Relaxed structures from a DFT study of SiH3CH3 adsorbed on Ni/Si-terminated NiSi(111)

They can include metastable forms and reference structures, such as a clean host or a free molecule. Learned potentials proposed many of the starting structures, and made any amorphous part.

A slab (CH6Ni42Si49), relaxed in rev-vdW-DF2 with the first 51 atoms held:
98
Lattice="12.2077 0 0 -3.6401 9.4845 0 0 0 25" pbc="T T F"
Si 10.925 0.632 6
Si 5.643 3.794 6
Si 0.36 6.955 6
Ni 10.224 2.833 6.214
Ni 4.942 5.995 6.214
Ni -0.341 9.156 6.214
Si 5.426 0.475 6.349
Si 0.144 3.637 6.349
Si 7.069 6.798 6.349
Si 1.746 1.488 6.425
Si 8.671 4.65 6.425
Si 3.389 7.811 6.425
Ni 3.874 2.291 6.56
Ni -1.409 5.453 6.56
Ni 5.516 8.614 6.56
Si 8.455 1.331 6.774
Si 3.172 4.492 6.774
Si -2.11 7.654 6.774
Ni 6.365 2.25 7.511
Ni 1.083 5.412 7.511
Ni 8.008 8.573 7.511
Ni -0.119 1.743 7.78
Ni 6.806 4.905 7.78
Ni 1.523 8.066 7.78
Si 9.998 2.662 8.517
Si 4.716 5.824 8.517
Si -0.567 8.985 8.517
Ni 2.372 1.702 8.731
Ni 9.297 4.863 8.731
Ni 4.015 8.025 8.731
Si 6.102 0.357 8.942
Si 4.499 2.505 8.866
Si 0.82 3.518 8.942
Si -0.783 5.667 8.866
Si 7.745 6.68 8.942
Si 6.142 8.828 8.866
Ni 8.229 1.16 9.077
Ni 2.947 4.321 9.077
Ni -2.336 7.483 9.077
Si 0.603 0.2 9.291
Si 7.528 3.361 9.291
Si 2.246 6.522 9.291
Ni 10.721 1.119 10.028
Ni 5.438 4.28 10.028
Ni 0.156 7.441 10.028
Ni 4.236 0.612 10.296
Ni -1.046 3.773 10.296
Ni 5.879 6.934 10.296
Si 2.147 1.531 11.033
Si 9.072 4.692 11.033
Si 3.789 7.854 11.033
Ni 1.442 3.716 11.222
Ni 8.367 6.877 11.228
Ni 6.715 0.563 11.251
Si 8.859 1.341 11.415
Si 3.577 4.51 11.41
Si -1.703 7.661 11.423
Si 5.171 2.379 11.467
Si -0.113 5.526 11.489
Si 6.816 8.686 11.488
Ni 0.381 0.003 11.572
Ni 7.308 3.166 11.578
Ni 2.023 6.324 11.572
Si -0.318 2.224 11.795
Si 6.608 5.388 11.795
Si 1.33 8.541 11.784
Ni 9.769 3.136 12.539
Ni 4.486 6.298 12.544
Ni -0.812 9.457 12.553
Ni 3.289 2.623 12.837
Ni -1.996 5.773 12.862
Ni 4.937 8.931 12.858
Si 1.273 3.446 13.618
Si 8.201 6.617 13.635
Si 6.569 0.257 13.661
Ni 5.734 2.509 13.702
Ni 0.442 5.68 13.716
Ni 7.361 8.846 13.72
Si 0.924 0.038 13.941
Si 7.867 3.2 13.936
Si 2.576 6.358 13.932
Si 9.503 1.242 14.031
Ni -0.498 1.862 13.988
Si 4.224 4.397 14.025
Ni 6.433 5.018 13.986
Si -1.067 7.556 14.043
Ni 1.139 8.178 13.976
Si 4.206 0.909 14.155
Si -1.085 4.065 14.242
Si 5.843 7.223 14.241
H 3.05 1.104 15.835
H 1.321 3.551 16.695
H 3.031 3.844 17.108
Si 2.491 1.422 17.233
H 1.28 0.576 17.436
C 2.14 3.253 17.366
H 3.572 0.989 18.168
H 1.847 3.507 18.396

A slab (CH6Ni42Si49), relaxed in rev-vdW-DF2 with the first 51 atoms held:
98
Lattice="12.2077 0 0 -3.6401 9.4845 0 0 0 25" pbc="T T F"
Si 10.925 0.632 6
Si 5.643 3.794 6
Si 0.36 6.955 6
Ni 10.224 2.833 6.214
Ni 4.942 5.995 6.214
Ni -0.341 9.156 6.214
Si 5.426 0.475 6.349
Si 0.144 3.637 6.349
Si 7.069 6.798 6.349
Si 1.746 1.488 6.425
Si 8.671 4.65 6.425
Si 3.389 7.811 6.425
Ni 3.874 2.291 6.56
Ni -1.409 5.453 6.56
Ni 5.516 8.614 6.56
Si 8.455 1.331 6.774
Si 3.172 4.492 6.774
Si -2.11 7.654 6.774
Ni 6.365 2.25 7.511
Ni 1.083 5.412 7.511
Ni 8.008 8.573 7.511
Ni -0.119 1.743 7.78
Ni 6.806 4.905 7.78
Ni 1.523 8.066 7.78
Si 9.998 2.662 8.517
Si 4.716 5.824 8.517
Si -0.567 8.985 8.517
Ni 2.372 1.702 8.731
Ni 9.297 4.863 8.731
Ni 4.015 8.025 8.731
Si 6.102 0.357 8.942
Si 4.499 2.505 8.866
Si 0.82 3.518 8.942
Si -0.783 5.667 8.866
Si 7.745 6.68 8.942
Si 6.142 8.828 8.866
Ni 8.229 1.16 9.077
Ni 2.947 4.321 9.077
Ni -2.336 7.483 9.077
Si 0.603 0.2 9.291
Si 7.528 3.361 9.291
Si 2.246 6.522 9.291
Ni 10.721 1.119 10.028
Ni 5.438 4.28 10.028
Ni 0.156 7.441 10.028
Ni 4.236 0.612 10.296
Ni -1.046 3.773 10.296
Ni 5.879 6.934 10.296
Si 2.147 1.531 11.033
Si 9.072 4.692 11.033
Si 3.789 7.854 11.033
Ni 6.724 0.555 11.223
Ni 1.442 3.715 11.228
Ni 8.36 6.884 11.245
Si 8.86 1.347 11.41
Si 3.58 4.499 11.422
Si -1.706 7.664 11.415
Si 5.17 2.364 11.49
Si -0.11 5.524 11.487
Si 6.814 8.7 11.47
Ni 0.382 0.005 11.577
Ni 7.306 3.163 11.572
Ni 2.023 6.325 11.57
Si -0.318 2.226 11.795
Si 6.612 5.38 11.787
Si 1.325 8.547 11.793
Ni 9.767 3.137 12.545
Ni -0.797 9.459 12.54
Ni 4.473 6.296 12.552
Ni 4.931 8.944 12.835
Ni 3.287 2.612 12.863
Ni -1.989 5.771 12.858
Si 6.559 0.282 13.627
Si 1.274 3.453 13.635
Ni 5.725 2.518 13.717
Ni 0.436 5.684 13.718
Si 8.21 6.587 13.655
Ni 7.372 8.836 13.706
Si 0.939 0.039 13.937
Si 7.858 3.197 13.933
Si 2.568 6.361 13.931
Si 9.502 1.234 14.028
Ni -0.496 1.857 13.986
Si 4.217 4.395 14.043
Ni 6.422 5.019 13.982
Si -1.063 7.565 14.031
Ni 1.144 8.184 13.986
Si 4.201 0.902 14.241
Si -1.083 4.062 14.24
Si 5.846 7.231 14.168
H 4.576 7.428 15.898
H 7.401 0.095 16.651
H 1.647 7.404 17.01
Si 4.005 8.177 17.106
C 2.458 7.346 17.75
H 2.646 6.286 17.975
H 5.102 8.169 18.119
H 2.122 7.84 18.674

A slab (CH6Ni42Si49), relaxed in rev-vdW-DF2 with the first 51 atoms held:
98
Lattice="12.2077 0 0 -3.6401 9.4845 0 0 0 25" pbc="T T F"
Si 10.925 0.632 6
Si 5.643 3.794 6
Si 0.36 6.955 6
Ni 10.224 2.833 6.214
Ni 4.942 5.995 6.214
Ni -0.341 9.156 6.214
Si 5.426 0.475 6.349
Si 0.144 3.637 6.349
Si 7.069 6.798 6.349
Si 1.746 1.488 6.425
Si 8.671 4.65 6.425
Si 3.389 7.811 6.425
Ni 3.874 2.291 6.56
Ni -1.409 5.453 6.56
Ni 5.516 8.614 6.56
Si 8.455 1.331 6.774
Si 3.172 4.492 6.774
Si -2.11 7.654 6.774
Ni 6.365 2.25 7.511
Ni 1.083 5.412 7.511
Ni 8.008 8.573 7.511
Ni -0.119 1.743 7.78
Ni 6.806 4.905 7.78
Ni 1.523 8.066 7.78
Si 9.998 2.662 8.517
Si 4.716 5.824 8.517
Si -0.567 8.985 8.517
Ni 2.372 1.702 8.731
Ni 9.297 4.863 8.731
Ni 4.015 8.025 8.731
Si 6.102 0.357 8.942
Si 4.499 2.505 8.866
Si 0.82 3.518 8.942
Si -0.783 5.667 8.866
Si 7.745 6.68 8.942
Si 6.142 8.828 8.866
Ni 8.229 1.16 9.077
Ni 2.947 4.321 9.077
Ni -2.336 7.483 9.077
Si 0.603 0.2 9.291
Si 7.528 3.361 9.291
Si 2.246 6.522 9.291
Ni 10.721 1.119 10.028
Ni 5.438 4.28 10.028
Ni 0.156 7.441 10.028
Ni 4.236 0.612 10.296
Ni -1.046 3.773 10.296
Ni 5.879 6.934 10.296
Si 2.147 1.531 11.033
Si 9.072 4.692 11.033
Si 3.789 7.854 11.033
Ni 6.724 0.555 11.228
Ni 1.442 3.717 11.224
Ni 8.367 6.877 11.226
Si 8.861 1.343 11.414
Si 3.578 4.504 11.414
Si -1.704 7.665 11.415
Si 5.171 2.367 11.486
Si -0.112 5.526 11.488
Si 6.814 8.688 11.49
Ni 0.381 0.004 11.572
Ni 7.307 3.165 11.573
Ni 2.024 6.327 11.572
Si -0.317 2.225 11.794
Si 6.607 5.386 11.795
Si 1.325 8.547 11.794
Ni 9.765 3.138 12.543
Ni 4.482 6.299 12.543
Ni -0.804 9.461 12.547
Ni 3.286 2.616 12.855
Ni -1.998 5.778 12.858
Ni 4.929 8.938 12.857
Si 6.56 0.29 13.636
Si 1.272 3.458 13.626
Si 8.196 6.619 13.633
Ni 5.723 2.528 13.714
Ni 0.436 5.692 13.714
Ni 7.358 8.852 13.72
Si 0.925 0.04 13.936
Si 7.857 3.207 13.936
Si 2.573 6.362 13.936
Si 9.495 1.246 14.033
Ni -0.501 1.867 13.986
Si 4.211 4.405 14.034
Ni 6.424 5.028 13.988
Si -1.068 7.566 14.034
Ni 1.143 8.187 13.986
Si 4.209 0.906 14.217
Si -1.082 4.071 14.233
Si 5.84 7.231 14.235
H 2.204 1.857 16.343
H 1.656 4.842 16.845
H 3.609 2.536 17.206
C 2.551 2.251 17.311
Si 1.506 3.726 17.828
H 0.06 3.353 17.89
H 2.486 1.44 18.05
H 1.927 4.223 19.172

A slab (CH6Ni42Si49), relaxed in rev-vdW-DF2 with the first 51 atoms held:
98
Lattice="12.2077 0 0 -3.6401 9.4845 0 0 0 25" pbc="T T F"
Si 10.925 0.632 6
Si 5.643 3.794 6
Si 0.36 6.955 6
Ni 10.224 2.833 6.214
Ni 4.942 5.995 6.214
Ni -0.341 9.156 6.214
Si 5.426 0.475 6.349
Si 0.144 3.637 6.349
Si 7.069 6.798 6.349
Si 1.746 1.488 6.425
Si 8.671 4.65 6.425
Si 3.389 7.811 6.425
Ni 3.874 2.291 6.56
Ni -1.409 5.453 6.56
Ni 5.516 8.614 6.56
Si 8.455 1.331 6.774
Si 3.172 4.492 6.774
Si -2.11 7.654 6.774
Ni 6.365 2.25 7.511
Ni 1.083 5.412 7.511
Ni 8.008 8.573 7.511
Ni -0.119 1.743 7.78
Ni 6.806 4.905 7.78
Ni 1.523 8.066 7.78
Si 9.998 2.662 8.517
Si 4.716 5.824 8.517
Si -0.567 8.985 8.517
Ni 2.372 1.702 8.731
Ni 9.297 4.863 8.731
Ni 4.015 8.025 8.731
Si 6.102 0.357 8.942
Si 4.499 2.505 8.866
Si 0.82 3.518 8.942
Si -0.783 5.667 8.866
Si 7.745 6.68 8.942
Si 6.142 8.828 8.866
Ni 8.229 1.16 9.077
Ni 2.947 4.321 9.077
Ni -2.336 7.483 9.077
Si 0.603 0.2 9.291
Si 7.528 3.361 9.291
Si 2.246 6.522 9.291
Ni 10.721 1.119 10.028
Ni 5.438 4.28 10.028
Ni 0.156 7.441 10.028
Ni 4.236 0.612 10.296
Ni -1.046 3.773 10.296
Ni 5.879 6.934 10.296
Si 2.147 1.531 11.033
Si 9.072 4.692 11.033
Si 3.789 7.854 11.033
Ni 6.725 0.553 11.228
Ni 1.435 3.723 11.245
Ni 8.366 6.878 11.223
Si 8.863 1.337 11.422
Si 3.577 4.502 11.415
Si -1.705 7.67 11.411
Si 5.172 2.363 11.487
Si -0.111 5.539 11.47
Si 6.812 8.687 11.49
Ni 0.381 0.001 11.572
Ni 7.305 3.164 11.57
Ni 2.025 6.327 11.577
Si -0.313 2.219 11.787
Si 6.608 5.386 11.794
Si 1.325 8.549 11.795
Ni 4.486 6.298 12.54
Ni -0.799 9.46 12.545
Ni 9.756 3.134 12.551
Ni -1.994 5.782 12.835
Ni 3.293 2.609 12.857
Ni 4.93 8.935 12.864
Si 6.557 0.292 13.635
Si 8.201 6.605 13.627
Ni 5.719 2.522 13.719
Si 1.285 3.426 13.655
Ni 0.447 5.674 13.706
Ni 7.367 8.841 13.717
Si 0.932 0.035 13.933
Si 7.85 3.199 13.931
Si 2.581 6.361 13.937
Si 9.5 1.234 14.043
Ni -0.503 1.857 13.981
Si 4.219 4.404 14.031
Ni 6.427 5.022 13.987
Si -1.063 7.557 14.029
Ni 1.147 8.18 13.986
Si 4.2 0.901 14.24
Si -1.079 4.07 14.167
Si 5.843 7.225 14.241
H 9.87 4.264 15.891
H 8.99 6.382 16.67
H 6.949 4.136 17.024
Si 9.283 4.984 17.11
C 7.77 4.093 17.754
H 7.996 3.036 17.958
H -1.821 5.001 18.115
H 7.428 4.558 18.691

A slab (CH6Ni42Si49), relaxed in rev-vdW-DF2 with the first 51 atoms held:
98
Lattice="12.2077 0 0 -3.6401 9.4845 0 0 0 25" pbc="T T F"
Si 10.925 0.632 6
Si 5.643 3.794 6
Si 0.36 6.955 6
Ni 10.224 2.833 6.214
Ni 4.942 5.995 6.214
Ni -0.341 9.156 6.214
Si 5.426 0.475 6.349
Si 0.144 3.637 6.349
Si 7.069 6.798 6.349
Si 1.746 1.488 6.425
Si 8.671 4.65 6.425
Si 3.389 7.811 6.425
Ni 3.874 2.291 6.56
Ni -1.409 5.453 6.56
Ni 5.516 8.614 6.56
Si 8.455 1.331 6.774
Si 3.172 4.492 6.774
Si -2.11 7.654 6.774
Ni 6.365 2.25 7.511
Ni 1.083 5.412 7.511
Ni 8.008 8.573 7.511
Ni -0.119 1.743 7.78
Ni 6.806 4.905 7.78
Ni 1.523 8.066 7.78
Si 9.998 2.662 8.517
Si 4.716 5.824 8.517
Si -0.567 8.985 8.517
Ni 2.372 1.702 8.731
Ni 9.297 4.863 8.731
Ni 4.015 8.025 8.731
Si 6.102 0.357 8.942
Si 4.499 2.505 8.866
Si 0.82 3.518 8.942
Si -0.783 5.667 8.866
Si 7.745 6.68 8.942
Si 6.142 8.828 8.866
Ni 8.229 1.16 9.077
Ni 2.947 4.321 9.077
Ni -2.336 7.483 9.077
Si 0.603 0.2 9.291
Si 7.528 3.361 9.291
Si 2.246 6.522 9.291
Ni 10.721 1.119 10.028
Ni 5.438 4.28 10.028
Ni 0.156 7.441 10.028
Ni 4.236 0.612 10.296
Ni -1.046 3.773 10.296
Ni 5.879 6.934 10.296
Si 2.147 1.531 11.033
Si 9.072 4.692 11.033
Si 3.789 7.854 11.033
Ni 6.719 0.551 11.232
Ni 1.443 3.719 11.22
Ni 8.368 6.88 11.223
Si 8.86 1.345 11.416
Si 3.581 4.515 11.399
Si -1.704 7.676 11.414
Si 5.176 2.369 11.475
Si -0.118 5.527 11.478
Ni 2.02 6.317 11.548
Si 6.812 8.688 11.493
Ni 0.38 0.007 11.574
Ni 7.311 3.168 11.577
Si -0.317 2.225 11.793
Si 6.611 5.389 11.796
Si 1.317 8.54 11.845
Ni 9.769 3.143 12.542
Ni 4.488 6.306 12.537
Ni -0.803 9.47 12.577
Ni 3.277 2.643 12.825
Ni -2.002 5.775 12.848
Ni 4.926 8.943 12.862
Si 6.561 0.325 13.619
Si 1.264 3.469 13.624
Si 8.197 6.64 13.626
Ni 5.732 2.561 13.701
Ni 0.43 5.696 13.704
Ni 7.352 8.869 13.722
Si 0.914 0.058 13.947
Si 7.872 3.23 13.945
Si 2.561 6.367 13.87
Si 9.488 1.26 14.038
Ni -0.505 1.883 13.986
Si 4.221 4.417 14.022
Ni 6.431 5.047 13.994
Si -1.092 7.555 14.006
Ni 1.136 8.238 14.104
Si 4.18 1.01 14.193
Si -1.096 4.082 14.249
Si 5.838 7.247 14.245
H 1.13 8.185 15.973
H 3.922 6.848 16.597
H 6.526 0.22 16.732
Si 2.112 8.485 17.11
C 3.218 7.011 17.429
H 2.627 6.093 17.561
H 3.811 7.175 18.341
H 1.244 8.793 18.287
